Relaxed point defects in Hg2BeTe3 (Cmc21)

Each is one defect in a periodic cell, named by the atoms that it adds and removes. Nearby atoms may have rearranged, and its site needn't be the most stable one. Unless it was free, the lattice is the bulk crystal's, which may come from another functional.

Hg in place of one Te atom (Be8Hg17Te23, charge -2), relaxed in r2SCAN+rVV10:
48
Lattice="0 7.5959 -7.1945 0 7.5959 7.1945 13.1024 0 0" pbc="T T T"
Te 6.554 8.522 -4.77
Te 2.032 8.882 -4.539
Te 11.066 8.907 -4.507
Te 4.573 5.147 -4.441
Te 8.528 5.147 -4.431
Be 0.01 10.105 -4.131
Be 6.549 6.34 -3.659
Hg 4.459 10.057 -3.586
Hg 8.613 10.05 -3.527
Hg 2.128 6.245 -3.416
Hg 10.96 6.256 -3.43
Hg 0.037 10.464 -1.898
Te 6.553 6.504 -1.177
Te 13.082 2.774 -1.058
Te 4.597 2.396 -0.779
Te 8.526 2.39 -0.79
Te 4.528 9.822 -0.795
Te 8.584 9.802 -0.753
Te 1.882 6.504 -0.67
Te 11.216 6.493 -0.684
Te 1.878 13.578 -0.736
Te 11.227 13.557 -0.748
Hg 2.129 1.14 -0.167
Be 0 5.06 -0.182
Hg 10.963 1.097 -0.126
Hg 4.258 5.164 -0.104
Hg 8.842 5.155 -0.1
Be 6.545 8.7 -0.091
Hg 8.608 12.546 -0.107
Hg 4.486 12.566 -0.12
Be 6.564 1.167 -0.045
Hg 11.397 10.209 0.341
Be 0.001 12.069 0.259
Hg 1.756 10.227 0.351
Te 0.003 4.768 2.266
Te 6.544 8.561 2.412
Te 13.09 12.32 2.684
Te 8.491 5.129 2.766
Te 4.599 5.153 2.763
Te 11.151 8.833 2.89
Te 1.936 8.855 2.918
Be 6.555 6.393 3.526
Hg 2.08 6.127 3.636
Hg 11.007 6.111 3.624
Hg 4.406 10.035 3.589
Hg 8.693 10.029 3.576
Be 13.086 10.082 3.725
Te 6.559 6.589 6.008

Hg in place of one Te atom (Be8Hg17Te23, charge -4), relaxed in r2SCAN+rVV10:
48
Lattice="0 7.5959 -7.1945 0 7.5959 7.1945 13.1024 0 0" pbc="T T T"
Te 6.203 8.532 -4.78
Te 8.835 5.376 -4.356
Te 10.809 9.138 -4.399
Hg 3.117 6.76 -4.07
Hg 3.262 10.266 -4.019
Be 6.722 6.394 -3.758
Hg 8.212 10.073 -3.734
Hg 11.475 6.47 -3.636
Hg 1.039 8.432 -3.62
Be 12.738 10.239 -3.436
Te 0.001 2.902 -1.28
Te 6.578 6.568 -1.234
Te 4.625 9.79 -1.065
Te 13.056 10.477 -1.017
Te 1.957 6.142 -0.884
Te 8.49 2.382 -0.766
Te 11.178 6.231 -0.786
Te 8.476 10.025 -0.841
Te 2.05 13.831 -0.811
Te 11.188 13.846 -0.758
Te 4.471 2.305 -0.715
Hg 4.396 12.413 -0.233
Hg 11.104 1.421 -0.068
Be 6.551 8.753 -0.068
Be 6.495 1.162 -0.029
Be 0.035 4.973 -0.041
Hg 4.399 5.058 -0.008
Hg 8.644 5.116 -0.011
Hg 2.184 8.819 -0.028
Hg 10.963 8.925 0.041
Be 0.077 12.641 0.01
Hg 8.631 12.72 0.037
Hg 1.736 1.331 0.8
Te 0.124 4.671 2.448
Te 6.674 8.636 2.407
Te 0.308 12.445 2.436
Te 5.107 12.395 2.565
Te 8.648 5.234 2.827
Te 4.838 5.304 2.761
Te 1.934 8.96 2.792
Te 11.116 9.023 2.855
Be 6.74 6.538 3.533
Be 13.076 10.302 3.481
Hg 2.293 6.196 3.615
Hg 11.233 6.267 3.59
Hg 8.616 10.278 3.593
Hg 4.451 9.901 3.732
Te 6.56 6.6 6.002

Hg in place of one Te atom (Be8Hg17Te23, charge +1, atomic moments summing to 0.6 μB), relaxed in r2SCAN+rVV10:
48
Lattice="0 7.5959 -7.1945 0 7.5959 7.1945 13.1024 0 0" pbc="T T T"
Te 6.629 8.547 -4.803
Te 4.627 5.247 -4.411
Te 8.531 5.19 -4.388
Te 11.014 9.043 -4.399
Hg 1.677 8.978 -4.302
Hg 4.298 9.892 -3.881
Hg 2.106 6.026 -3.551
Be 6.6 6.439 -3.636
Hg 8.52 10.173 -3.551
Be 12.82 10.321 -3.583
Hg 10.948 6.362 -3.544
Te 6.595 6.627 -1.172
Te 0.02 10.42 -1.175
Te 13.09 2.824 -1.13
Te 4.619 9.986 -0.926
Te 8.531 2.399 -0.818
Te 11.132 6.181 -0.757
Te 1.956 6.284 -0.787
Te 8.533 10 -0.76
Te 11.132 13.781 -0.813
Te 4.664 2.506 -0.728
Te 2.01 13.762 -0.707
Hg 2.211 1.304 -0.405
Be 6.596 1.156 -0.054
Be 13.09 12.593 -0.05
Hg 10.987 1.265 -0.02
Be 0.021 4.998 -0.038
Hg 8.621 5.078 0.022
Be 6.548 8.785 -0.046
Hg 11.027 8.891 -0.021
Hg 2.194 9.011 0.032
Hg 4.555 12.619 -0.032
Hg 8.623 12.71 -0.005
Hg 4.469 5.286 0.067
Te 0.092 4.787 2.439
Te 6.531 8.612 2.422
Te 13.024 12.436 2.427
Te 4.605 5.17 2.849
Te 8.538 5.254 2.817
Te 11.179 9.021 2.792
Te 1.982 9.053 2.834
Be 6.554 6.453 3.539
Hg 2.173 6.343 3.64
Hg 11.067 6.313 3.562
Hg 4.494 10.13 3.636
Hg 8.651 10.075 3.557
Be 0.01 10.258 3.573
Te 6.558 6.619 6.004

Hg in place of one Te atom (Be8Hg17Te23, charge -1, atomic moments summing to 0.6 μB), loosely relaxed in r2SCAN+rVV10:
48
Lattice="0 7.5959 -7.1945 0 7.5959 7.1945 13.1024 0 0" pbc="T T T"
Te 6.551 8.55 -4.759
Te 8.521 5.173 -4.453
Te 2.015 8.901 -4.486
Te 11.073 8.87 -4.522
Te 4.579 5.165 -4.427
Be 13.079 10.123 -4.138
Be 6.552 6.371 -3.651
Hg 4.463 10.062 -3.563
Hg 8.651 10.056 -3.576
Hg 10.957 6.212 -3.424
Hg 2.139 6.252 -3.413
Hg 13.022 10.496 -1.906
Te 6.559 6.516 -1.172
Te 0 2.783 -1.058
Te 4.558 2.379 -0.771
Te 8.526 2.385 -0.807
Te 4.494 9.849 -0.768
Te 8.588 9.863 -0.779
Te 1.912 13.529 -0.756
Te 11.254 13.514 -0.776
Te 1.904 6.518 -0.674
Te 11.223 6.505 -0.683
Be 0.017 5.084 -0.193
Hg 2.091 1.111 -0.094
Hg 10.978 1.115 -0.123
Hg 4.273 5.149 -0.105
Hg 8.845 5.144 -0.107
Be 6.539 8.701 -0.081
Hg 4.54 12.577 -0.085
Hg 8.612 12.598 -0.116
Be 6.549 1.189 -0.039
Be 0.042 12.159 0.236
Hg 1.652 10.02 0.334
Hg 11.395 9.939 0.359
Te 0.013 4.774 2.242
Te 6.536 8.567 2.406
Te 0.009 12.327 2.663
Te 4.614 5.148 2.761
Te 8.499 5.148 2.757
Te 1.952 8.865 2.943
Te 11.143 8.88 2.974
Be 6.557 6.403 3.527
Hg 2.097 6.099 3.602
Hg 11.02 6.09 3.577
Hg 4.429 10.065 3.597
Hg 8.626 10.079 3.56
Be 0.016 10.109 3.732
Te 6.561 6.614 6.005

Hg in place of one Te atom (Be8Hg17Te23, charge -3, atomic moments summing to 0.6 μB), loosely relaxed in r2SCAN+rVV10:
48
Lattice="0 7.5959 -7.1945 0 7.5959 7.1945 13.1024 0 0" pbc="T T T"
Te 6.508 8.461 -4.881
Te 4.959 4.9 -4.605
Te 8.752 5.246 -4.371
Te 10.834 9.092 -4.368
Hg 3.863 9.725 -4.193
Hg 1.125 8.689 -3.799
Be 6.705 6.337 -3.745
Hg 3.001 6.735 -3.747
Hg 11.314 6.382 -3.637
Hg 8.314 10.129 -3.613
Be 12.685 10.321 -3.474
Te 0.043 2.854 -1.195
Te 6.514 6.576 -1.245
Te 4.553 9.896 -1.074
Te 13.062 10.497 -1.043
Te 4.667 2.386 -0.85
Te 8.577 2.379 -0.831
Te 1.922 6.116 -0.805
Te 11.137 6.216 -0.785
Te 8.463 10.008 -0.789
Te 11.15 13.819 -0.736
Te 1.974 13.985 -0.693
Hg 4.324 12.528 -0.203
Be 6.614 1.152 -0.125
Hg 2.145 8.814 -0.053
Be 6.481 8.764 -0.124
Hg 11.117 1.379 -0.017
Be 13.076 4.957 -0.002
Hg 8.59 5.107 -0.045
Hg 10.998 8.916 0.034
Hg 8.597 12.729 0.006
Hg 4.383 5.073 0.066
Be 0.062 12.651 0.058
Hg 2.121 1.664 0.7
Te 6.587 8.536 2.346
Te 0.048 4.749 2.484
Te 0.296 12.503 2.496
Te 8.585 5.231 2.793
Te 1.934 8.982 2.783
Te 11.161 9.055 2.847
Te 4.655 5.147 2.854
Be 6.595 6.423 3.496
Hg 8.59 10.121 3.523
Be 0.012 10.333 3.535
Hg 11.134 6.324 3.627
Hg 4.46 9.928 3.603
Hg 2.193 6.271 3.71
Te 6.533 6.578 5.963

Be in place of one Te atom (Be9Hg16Te23, charge +2), loosely relaxed in r2SCAN+rVV10:
48
Lattice="0 7.5959 -7.1945 0 7.5959 7.1945 13.1024 0 0" pbc="T T T"
Hg 2.165 9.001 -5.452
Te 6.614 8.524 -4.838
Te 4.766 5.102 -4.481
Te 11.297 8.981 -4.531
Te 8.601 5.227 -4.431
Hg 8.658 10.091 -3.653
Be 6.625 6.41 -3.637
Hg 4.855 10.253 -3.573
Hg 2.314 5.821 -3.503
Hg 11.077 6.185 -3.526
Be 12.659 10.552 -3.414
Te 6.524 6.591 -1.185
Te 0.11 10.445 -1.128
Te 0.1 2.672 -1.026
Te 8.379 2.489 -0.852
Te 2.027 6.09 -0.771
Te 11.186 6.261 -0.76
Te 8.554 9.926 -0.839
Te 4.562 9.999 -0.835
Te 11.156 13.68 -0.781
Te 4.329 2.147 -0.658
Hg 10.769 1.213 -0.512
Te 1.956 14.105 -0.506
Hg 4.601 4.83 -0.181
Be 6.473 1.147 -0.137
Be 13.08 4.922 -0.136
Hg 8.693 5.201 -0.062
Be 6.532 8.753 -0.074
Hg 8.584 12.64 -0.06
Hg 4.339 12.732 -0.144
Hg 2.169 8.752 -0.015
Hg 11.082 9.006 0.005
Be 0.144 12.607 -0.038
Be 0.014 2.526 1.418
Te 6.572 8.576 2.405
Te 0.211 4.831 2.461
Te 0.053 12.369 2.454
Te 4.57 5.229 2.695
Te 8.558 5.176 2.747
Te 2.02 9.009 2.779
Te 11.17 8.971 2.821
Be 6.58 6.397 3.497
Hg 8.655 10.113 3.52
Be 0.043 10.165 3.504
Hg 10.991 6.258 3.615
Hg 4.53 10.029 3.751
Hg 2.408 6.495 3.975
Te 6.556 6.566 5.971

Be in place of one Te atom (Be9Hg16Te23, charge +4), loosely relaxed in r2SCAN+rVV10:
48
Lattice="0 7.5959 -7.1945 0 7.5959 7.1945 13.1024 0 0" pbc="T T T"
Te 6.651 8.511 -4.804
Te 4.723 5.181 -4.404
Te 8.524 5.164 -4.445
Te 11.261 8.918 -4.425
Be 6.639 6.413 -3.586
Hg 8.653 10.074 -3.602
Hg 2.247 5.688 -3.406
Hg 10.926 5.904 -3.378
Hg 5.023 10.238 -3.435
Be 12.591 10.547 -3.383
Te 6.633 6.609 -1.157
Te 0.053 10.424 -1.087
Te 13.065 2.732 -0.989
Te 4.692 2.478 -0.783
Te 8.458 2.528 -0.801
Te 8.56 9.943 -0.812
Te 11.156 13.642 -0.757
Te 2.007 6.17 -0.719
Te 11.212 6.27 -0.686
Te 4.608 9.956 -0.743
Te 2.06 13.706 -0.578
Hg 2.308 1.236 -0.413
Hg 10.655 1.055 -0.261
Be 6.597 1.167 -0.06
Hg 8.586 12.619 -0.052
Be 0.027 4.986 -0.023
Hg 4.552 5.189 -0.021
Be 6.599 8.742 -0.039
Hg 2.136 8.856 -0.01
Be 0.035 12.553 0.049
Hg 4.667 12.661 -0.018
Hg 8.721 5.222 0.063
Hg 11.033 9.01 0.074
Be 12.374 2.887 1.359
Te 6.618 8.545 2.412
Te 0.179 4.83 2.516
Te 13.097 12.369 2.504
Te 4.639 5.182 2.787
Te 8.559 5.159 2.833
Te 2.006 9.026 2.822
Te 11.124 8.949 2.862
Be 13.079 10.147 3.446
Be 6.605 6.409 3.542
Hg 10.975 6.282 3.641
Hg 4.594 10.066 3.564
Hg 8.625 10.083 3.59
Hg 2.471 6.504 3.894
Te 6.621 6.636 5.995

Be in place of one Te atom (Be9Hg16Te23, charge -2), loosely relaxed in r2SCAN+rVV10:
48
Lattice="0 7.5959 -7.1945 0 7.5959 7.1945 13.1024 0 0" pbc="T T T"
Te 6.505 8.582 -4.789
Be 1.769 9.822 -4.741
Te 8.534 5.206 -4.378
Te 10.984 8.961 -4.383
Te 4.397 5.422 -4.312
Hg 3.915 9.76 -3.936
Hg 11.141 6.166 -3.711
Be 6.526 6.402 -3.706
Hg 8.486 10.079 -3.57
Be 12.929 9.984 -3.437
Hg 1.297 7.974 -3.264
Te 0.16 2.732 -1.3
Te 6.562 6.577 -1.194
Te 2.011 6.191 -1.014
Te 0.015 10.343 -1.038
Te 4.656 9.952 -0.949
Te 2.032 13.653 -0.872
Te 4.491 2.275 -0.781
Te 8.554 2.337 -0.788
Te 11.21 6.043 -0.802
Te 8.547 9.954 -0.762
Te 11.169 13.767 -0.667
Be 0.147 4.84 -0.154
Be 6.536 1.171 -0.081
Hg 8.639 5.074 -0.083
Hg 11.034 8.731 -0.098
Be 6.544 8.752 -0.051
Hg 11.17 1.421 -0.045
Hg 4.481 4.982 -0.022
Be 0.072 12.527 -0.002
Hg 8.576 12.69 -0.011
Hg 2.285 8.797 0.09
Hg 4.497 12.513 0.154
Hg 1.861 0.869 0.639
Te 0.498 4.313 2.343
Te 6.505 8.632 2.427
Te 0.289 12.49 2.449
Te 11.17 9.086 2.713
Te 4.738 5.139 2.778
Te 8.579 5.211 2.77
Te 2.024 8.995 2.841
Be 6.588 6.464 3.512
Be 0.038 10.298 3.465
Hg 2.275 6.273 3.551
Hg 8.595 10.092 3.58
Hg 4.52 10.351 3.664
Hg 10.744 6.598 3.837
Te 6.513 6.576 6.005

Be in place of one Te atom (Be9Hg16Te23, charge -1, atomic moments summing to 0.6 μB), relaxed in r2SCAN+rVV10:
48
Lattice="0 7.5959 -7.1945 0 7.5959 7.1945 13.1024 0 0" pbc="T T T"
Te 6.544 8.546 -4.823
Be 1.76 9.867 -4.691
Te 8.517 5.163 -4.386
Te 4.384 5.403 -4.343
Te 10.957 8.926 -4.344
Hg 4.02 9.724 -4.092
Be 6.513 6.363 -3.721
Hg 11.088 6.122 -3.65
Hg 8.478 10.097 -3.546
Hg 1.25 7.923 -3.364
Be 12.876 10.004 -3.412
Te 0.167 2.709 -1.188
Te 6.552 6.572 -1.22
Te 1.957 6.193 -1.017
Te 4.571 9.928 -1.028
Te 0.028 10.37 -1.023
Te 4.626 2.352 -0.884
Te 8.583 2.328 -0.811
Te 8.527 9.941 -0.754
Te 11.198 6.049 -0.749
Te 2.032 13.764 -0.725
Te 11.156 13.758 -0.656
Be 6.585 1.141 -0.107
Be 0.133 4.848 -0.084
Hg 4.428 5.06 -0.056
Hg 8.618 5.063 -0.094
Be 6.495 8.748 -0.111
Hg 11.034 8.755 -0.064
Hg 11.141 1.373 0.006
Hg 8.577 12.673 -0.015
Hg 2.226 8.776 0.1
Hg 4.518 12.488 0.119
Be 0.068 12.56 0.058
Hg 2.265 1.175 0.487
Te 0.469 4.338 2.421
Te 6.499 8.575 2.378
Te 0.282 12.512 2.516
Te 4.667 5.107 2.757
Te 8.563 5.196 2.757
Te 11.2 9.1 2.755
Te 2.016 8.978 2.859
Be 6.56 6.4 3.495
Be 0.081 10.296 3.548
Hg 4.52 10.311 3.506
Hg 8.583 10.042 3.553
Hg 2.27 6.288 3.696
Hg 10.716 6.611 3.845
Te 6.513 6.552 5.983
